Relaxed structures: amorphous SiO2/HfO2 with an oxide layer of 75% U and 25% Sr

Each slab has the added oxide between SiO2 below and HfO2 above. Learned potentials melted, quenched and relaxed it. DFT then relaxed only its middle, for up to 12 steps.

A slab (Hf24O116Si24Sr2U6), relaxed in r2SCAN:
172
Lattice="10.5 0 0 0 10.5 0 0 0 30" pbc="T T F"
O 8.124 0.929 5.131
O 9.106 3.44 5.331
O 7.974 6.078 5.275
O 7.489 8.835 5.348
O 5.513 0.102 5.444
O 0.269 1.223 5.403
Si 9.298 1.867 5.769
Si 7.098 10.354 5.792
O 2.879 0.58 5.943
O 4.642 2.486 6.036
Si 7.268 7.373 6.028
Si 8.251 4.642 6.053
O 5.643 7.14 6.068
O 1.047 9.253 6.207
Si 1.318 0.357 6.323
Si 4.408 0.924 6.327
O 6.774 4.021 6.253
O 4.247 4.987 6.29
O 2.831 7.26 6.387
Si 5.257 3.793 6.722
Si 4.265 6.544 6.71
Si 1.547 7.996 7.114
O 7.22 0.104 7.404
O 9.171 1.807 7.389
O 9.016 5.047 7.442
O 0.276 7.023 7.396
O 8.074 7.434 7.462
O 4.71 0.629 7.917
O 1.049 0.831 7.86
Si 9.333 6.546 8.016
O 5.75 8.758 8.221
O 5.366 3.629 8.335
O 4.401 6.579 8.332
Si 10.263 1.562 8.541
O 2.059 8.61 8.521
Si 6.03 10.327 8.458
O 2.837 3.448 8.894
O 0.188 3.015 9.104
Si 5.181 7.637 9.26
Si 4.267 3.854 9.522
O 9.404 6.445 9.626
O 9.706 0.617 9.732
O 6.449 0.234 9.939
Si 1.56 3.275 9.893
Si 2.563 8.481 10.061
O 6.198 6.838 10.221
O 4.173 8.445 10.205
O 3.938 5.188 10.43
O 4.83 2.829 10.645
O 1.883 1.938 10.721
O 2.04 7.091 10.683
O 1.432 4.565 10.832
O 9.888 8.694 10.768
O 2.209 9.814 10.882
Si 9.499 7.148 11.068
Si 9.701 10.268 11.113
Si 2.571 5.655 11.287
Si 6.821 0.443 11.496
Si 1.852 0.665 11.668
Si 6.507 6.306 11.725
O 6.453 4.663 11.838
O 8.273 10.353 11.826
O 6.942 2.026 11.856
Si 5.816 3.166 11.865
O 8.026 6.953 11.864
O 0.319 0.369 12.138
O 10.345 6.584 12.31
O 5.727 10.165 12.389
O 2.869 5.647 12.831
O 2.86 1.015 12.883
O 5.679 6.868 12.993
O 4.888 2.932 13.211
O 3.689 8.575 13.801
Si 3.91 1.764 13.864
O 9.998 8.679 14.042
U 9.188 7.064 14.106
U 5.461 8.874 14.056
O 7.277 8.726 14.153
O 8.523 5.421 14.385
Sr 4.113 5.049 14.576
O 4.653 0.582 14.709
O 3.192 2.597 15.058
Sr 1.645 8.598 15.201
O 0.559 6.295 15.287
O 7.287 1.786 15.391
O 1.518 0.666 16.006
O 6.185 9.318 16.436
O 3.583 9.425 16.425
O 8.885 7.111 16.52
O 4.769 6.995 16.551
O 8.91 10.159 16.576
U 3.359 1.03 16.716
U 10.18 5.358 16.849
U 7.171 0.858 16.912
O 0.972 3.686 16.93
O 4.951 2.041 16.989
O 8.517 4.402 17.063
O 0.413 8.81 17.285
Hf 0.071 0.587 17.477
O 8.927 1.907 17.724
U 4.877 8.421 17.823
Hf 8.648 8.523 17.966
O 1.04 5.962 18.319
O 2.042 0.005 18.446
O 4.557 10.405 18.507
O 7.244 10.209 18.579
O 3.01 7.846 18.721
O 6.546 2.168 18.812
Hf 1.556 3.733 18.846
O 3.381 4.809 18.812
O 6.997 7.525 18.762
O 3.105 2.281 18.865
O 6.492 4.696 18.893
Hf 8.187 3.506 18.973
O 10.026 4.346 19.081
O 9.908 10.022 19.069
O 0.531 1.946 19.249
Hf 1.158 8.67 19.161
Hf 4.863 3.423 19.294
O 9.681 7.524 19.381
Hf 3.329 0.567 20.195
O 4.884 7.263 20.206
Hf 6.543 6.168 20.272
Hf 3.174 6.254 20.284
Hf 6.611 0.726 20.391
Hf 10.33 5.938 20.381
Hf 9.905 0.88 20.529
O 8.373 2.172 20.538
O 4.843 1.991 20.668
O 1.432 7.266 20.68
O 1.503 4.662 20.787
O 8.365 5.131 20.759
O 1.469 10.12 20.829
O 4.91 4.785 20.866
O 4.962 10.004 20.885
O 8.289 10.116 20.958
O 3.162 0.738 22.5
O 6.662 0.738 22.502
O 10.162 0.731 22.504
O 3.163 5.989 22.505
O 6.662 5.99 22.508
O 10.166 5.981 22.507
O 3.163 3.463 22.701
O 6.666 3.464 22.695
O 10.165 3.455 22.698
O 3.164 8.712 22.703
O 6.662 8.712 22.701
O 10.163 8.705 22.689
Hf 1.413 4.576 22.99
Hf 4.915 4.581 22.986
Hf 8.417 4.579 22.989
Hf 1.412 9.825 22.982
Hf 4.912 9.829 22.988
Hf 8.414 9.827 22.983
Hf 3.162 1.99 24.086
Hf 6.663 1.994 24.085
Hf 10.162 1.987 24.089
Hf 3.162 7.24 24.091
Hf 6.662 7.244 24.092
Hf 10.163 7.242 24.087
O 1.412 0.695 24.454
O 4.91 0.7 24.457
O 8.412 0.697 24.456
O 1.411 3.137 24.518
O 4.915 3.141 24.51
O 8.413 3.14 24.515
O 1.416 5.948 24.462
O 4.911 5.95 24.46
O 8.413 5.95 24.46
O 1.408 8.39 24.513
O 4.913 8.392 24.519
O 8.417 8.392 24.512

A slab (Hf24O116Si24Sr2U6), relaxed in r2SCAN:
172
Lattice="10.5 0 0 0 10.5 0 0 0 30" pbc="T T F"
O 4.651 5.591 5.23
O 7.371 4.934 5.258
O 6.246 7.569 5.445
O 1.428 1.684 5.505
O 9.384 2.866 5.5
O 2.756 3.813 5.466
Si 6.162 5.963 5.747
O 9.777 0.232 5.77
O 4.251 1.66 5.932
Si 3.29 5.213 6.049
Si 10.389 1.69 6.074
O 6.855 2.518 6.11
Si 8.045 3.649 6.086
O 2.093 6.323 6.061
O 6.211 10.37 6.071
Si 2.782 2.344 6.154
O 8.3 8.687 6.218
O 0.492 8.458 6.408
Si 6.706 8.83 6.391
Si 5.757 1.38 6.545
Si 9.676 9.382 6.653
Si 1.117 7.121 7.1
O 6.214 5.723 7.353
O 8.59 4.231 7.526
O 3.717 4.89 7.579
O 10.267 6.33 7.586
O 10.495 1.789 7.705
O 2.528 2.356 7.773
O 6.161 8.542 7.888
O 5.701 1.542 8.158
O 9.468 9.701 8.224
O 0.676 4.146 8.39
Si 9.78 4.975 8.352
Si 5.046 5.304 8.384
O 2.06 7.514 8.371
Si 1.121 2.605 8.547
O 1.456 10.273 8.52
Si 2.197 8.936 9.147
O 5.636 4.004 9.218
Si 5.218 8.224 9.167
O 4.834 6.639 9.291
O 3.798 9.071 9.283
Si 0.002 10.125 9.393
Si 5.71 2.386 9.535
O 9.216 5.373 9.802
O 1.508 2.172 10.048
O 4.318 2.134 10.334
O 6.159 8.758 10.321
O 0.915 8.994 10.338
O 9.592 0.558 10.365
O 7.004 1.755 10.357
Si 2.861 1.874 10.94
Si 8.186 0.959 11.216
O 2.827 0.289 11.339
Si 9.245 6.014 11.334
O 8.232 7.342 11.335
Si 7.092 8.466 11.598
O 0.184 6.406 11.836
O 7.712 10.008 11.845
O 8.595 4.773 12.247
O 8.638 2.056 12.33
O 2.624 2.781 12.26
O 3.252 8.052 12.465
O 6.03 7.847 12.645
U 1.786 9.599 12.659
Si 9.072 3.462 13.073
O 0.887 0.985 13.152
O 0.232 3.537 13.169
Si 4.582 7.48 13.317
Si 1.462 2.478 13.379
Sr 1.504 5.956 13.673
O 4.276 5.954 13.675
O 0.776 8.592 13.979
O 2.774 10.023 14.253
O 8.531 3.48 14.601
O 4.66 8.454 14.645
O 2.228 2.873 14.758
O 9.732 6.538 15.076
O 7.339 7.717 15.323
Sr 5.173 4.407 15.429
O 2.126 7.214 15.883
U 1.782 8.984 16.065
O 1.455 0.309 16.355
O 4.513 1.865 16.361
O 4.946 6.592 16.46
U 5.606 8.317 16.453
O 0.263 2.685 16.603
Hf 8.77 3.432 16.611
U 8.727 6.855 16.573
O 7.109 2.26 16.843
O 6.381 10.267 16.766
U 2.236 2.428 16.87
O 7.392 4.96 16.946
Si 5.837 1.313 17.094
O 3.238 4.191 17.051
O 10.018 5.098 17.149
O 10.292 8.752 17.09
O 3.69 9.35 17.128
O 7.216 7.525 17.723
O 3.02 1.436 18.562
O 0.706 1.175 18.685
O 5.546 0.968 18.75
O 8.761 3.503 18.8
O 1.671 3.566 18.847
O 5.243 3.606 18.887
O 1.778 9.096 18.869
O 8.571 0.789 18.968
O 1.747 6.104 18.98
O 5.188 6.05 19.025
O 5.333 8.867 18.999
U 10.334 9.986 18.979
Hf 6.939 4.804 19.13
O 8.775 6.073 19.062
O 8.67 8.823 19.087
Hf 3.617 9.978 19.12
Hf 0.003 4.825 19.185
Hf 3.484 4.776 19.159
Hf 6.999 9.968 19.431
Hf 1.738 2.113 20.375
Hf 5.205 2.252 20.441
Hf 8.763 2.203 20.46
Hf 1.773 7.415 20.49
Hf 5.23 7.374 20.517
O 7.009 3.298 20.621
Hf 8.731 7.365 20.57
O 0.019 8.508 20.613
O 3.489 8.529 20.62
O 3.432 3.326 20.652
O 10.496 3.281 20.657
O 3.528 0.73 20.872
O 10.458 0.701 20.932
O 3.466 6.014 20.932
O 6.983 5.986 20.898
O 10.492 6.005 20.94
O 6.981 8.522 20.858
O 6.894 0.761 20.956
O 1.728 1.889 22.6
O 5.222 1.887 22.594
O 8.731 1.891 22.592
O 1.728 7.138 22.597
O 5.225 7.138 22.596
O 8.729 7.141 22.594
O 1.726 4.616 22.79
O 5.223 4.617 22.785
O 8.725 4.619 22.787
O 1.728 9.864 22.788
O 5.224 9.867 22.792
O 8.728 9.87 22.788
Hf 3.475 0.485 23.085
Hf 6.976 0.484 23.079
Hf 10.479 0.487 23.081
Hf 3.474 5.736 23.081
Hf 6.974 5.736 23.08
Hf 10.475 5.735 23.08
Hf 8.725 3.149 24.175
Hf 1.725 3.151 24.182
Hf 5.224 3.15 24.175
Hf 1.726 8.4 24.18
Hf 5.225 8.399 24.18
Hf 8.727 8.402 24.176
O 6.976 1.86 24.545
O 6.977 7.111 24.548
O 10.476 7.112 24.548
O 3.477 1.862 24.554
O 10.476 1.861 24.552
O 3.475 4.303 24.608
O 6.972 4.3 24.601
O 10.473 4.302 24.605
O 3.475 7.111 24.552
O 3.474 9.552 24.612
O 6.976 9.552 24.605
O 10.476 9.554 24.606

A slab (Hf24O116Si24Sr2U6), relaxed in r2SCAN:
172
Lattice="10.5 0 0 0 10.5 0 0 0 30" pbc="T T F"
O 0.847 8.879 5.01
O 0.932 1.259 5.226
O 0.265 6.257 5.337
O 2.784 7.264 5.352
Si 1.23 7.497 5.78
O 1.045 3.868 5.931
Si 0.783 10.255 5.861
O 8.918 4.305 5.999
O 5.348 8.243 5.962
O 4.71 5.647 6.09
Si 10.377 4.962 6.244
Si 4.135 7.156 6.209
Si 1.398 2.364 6.355
O 9.794 10.191 6.457
O 8.168 1.87 6.581
O 4.761 0.127 6.747
O 2.973 2.084 6.656
O 6.418 3.913 6.777
O 2.071 10.156 6.88
Si 7.937 3.423 6.954
Si 5.804 9.42 7.03
O 7.31 9.97 6.962
Si 8.584 0.428 7.205
Si 3.33 0.616 7.286
Si 5.347 4.935 7.406
O 1.03 7.616 7.41
O 0.608 2.029 7.736
O 10.328 5.417 7.806
O 3.703 7.353 7.768
O 4.253 4.157 8.315
O 5.888 6.121 8.428
O 8.192 3.64 8.527
O 5.713 8.797 8.534
Si 0.256 6.779 8.575
O 9.165 0.664 8.726
Si 4.938 7.411 8.825
O 3.46 0.611 8.893
O 9.332 7.525 8.987
Si 0.028 1.434 9.124
O 1.127 6.582 9.921
Si 8.377 3.008 9.992
Si 4.158 4.047 9.967
O 0.944 0.567 10.091
O 9.966 2.607 10.127
O 7.771 9.449 10.144
O 7.386 1.738 10.16
Si 8.376 7.942 10.237
Si 4.063 0.913 10.382
O 4.29 2.512 10.41
O 2.712 4.64 10.4
O 4.608 7.306 10.375
O 7.175 6.908 10.612
O 5.475 0.145 10.693
Si 7.085 0.274 10.785
O 5.343 4.847 10.758
Si 1.873 5.803 11.141
O 8.136 4.054 11.194
Si 5.725 6.386 11.174
O 9.389 7.891 11.501
O 3.18 0.421 11.673
O 1.795 2.726 12.034
U 1.002 1.15 12.206
O 0.683 5.301 12.237
O 2.774 6.595 12.207
O 7.659 0.368 12.302
O 5.551 6.637 12.741
O 0.061 10.182 12.912
Si 9.089 7.543 13.024
O 9.665 2.446 13.062
U 8.814 4.126 13.176
O 8.329 6.096 13.172
O 4.844 1.908 13.621
O 8.184 8.649 13.73
Si 7.611 10.163 13.747
Si 0.812 5.937 13.779
O 0.022 7.388 13.78
U 4.08 0.195 13.917
Hf 3.925 6.692 13.9
O 3.588 8.825 13.894
O 2.088 0.678 14.087
O 6.081 10.079 14.19
O 7.214 3.605 14.267
O 10.323 4.867 14.55
O 2.069 6.141 14.723
O 8.628 0.416 14.801
O 4.434 4.885 14.774
Hf 5.446 3.209 15.281
U 10.48 10.083 15.403
O 0.413 1.539 15.861
O 3.819 1.96 15.98
O 4.204 7.191 15.998
O 9.619 8.503 16.151
O 4.379 10.03 16.22
O 1.653 9.579 16.338
O 6.663 1.808 16.458
O 8.736 3.886 16.814
Hf 3.849 5.351 16.921
Sr 10.358 5.752 16.888
O 2.155 4.246 16.973
Hf 2.069 2.34 17.071
O 5.233 4.017 17.073
Hf 3.232 8.531 17.074
U 8.833 2.092 17.219
O 9.322 0.194 17.378
U 5.197 0.682 17.655
O 1.972 7.081 17.766
O 6.669 9.734 17.763
Hf 8.473 8.78 18.102
O 0.306 2.483 18.254
O 8.45 6.882 18.51
O 3.244 1.8 18.589
O 4.313 6.101 18.695
O 0.104 8.574 18.748
O 3.906 9.433 18.706
O 5.821 1.581 19.143
Si 1.078 7.275 19.139
O 8.486 2.221 19.201
O 0.234 5.926 19.32
O 8.541 9.614 19.837
Hf 10.324 2.571 20.292
O 6.89 5.797 20.37
Hf 8.851 6.029 20.425
O 1.828 7.905 20.418
O 1.682 0.039 20.454
O 1.672 3.124 20.517
Hf 5.006 5.925 20.502
Hf 3.408 2.38 20.623
Hf 10.439 9.454 20.628
Hf 3.281 9.378 20.695
Sr 7.235 0.777 20.985
O 4.448 4.035 21.076
O 9.533 4.202 21.084
O 4.37 0.603 21.189
O 9.8 0.833 21.219
O 4.532 7.756 21.188
O 9.695 7.642 21.251
O 3.097 2.422 22.838
O 8.344 2.42 22.835
O 3.092 5.914 22.841
O 8.341 5.914 22.842
O 3.095 9.413 22.842
O 8.343 9.411 22.84
O 0.369 2.417 23.035
O 5.621 2.415 23.03
O 0.367 5.916 23.044
O 5.618 5.914 23.038
O 0.369 9.413 23.038
O 5.619 9.414 23.035
Hf 4.507 0.665 23.324
Hf 9.757 0.665 23.322
Hf 4.503 4.165 23.323
Hf 9.754 4.165 23.328
Hf 4.504 7.663 23.325
Hf 9.754 7.665 23.331
Hf 1.841 2.416 24.422
Hf 7.091 2.416 24.419
Hf 1.84 5.914 24.427
Hf 7.089 5.913 24.425
Hf 1.84 9.413 24.426
Hf 7.089 9.413 24.423
O 0.694 0.666 24.849
O 3.135 0.667 24.794
O 5.944 0.667 24.848
O 8.383 0.667 24.789
O 3.132 4.165 24.797
O 5.942 4.164 24.848
O 8.383 4.164 24.799
O 3.132 7.664 24.796
O 8.382 7.665 24.801
O 0.692 4.163 24.854
O 0.691 7.667 24.858
O 5.941 7.665 24.851
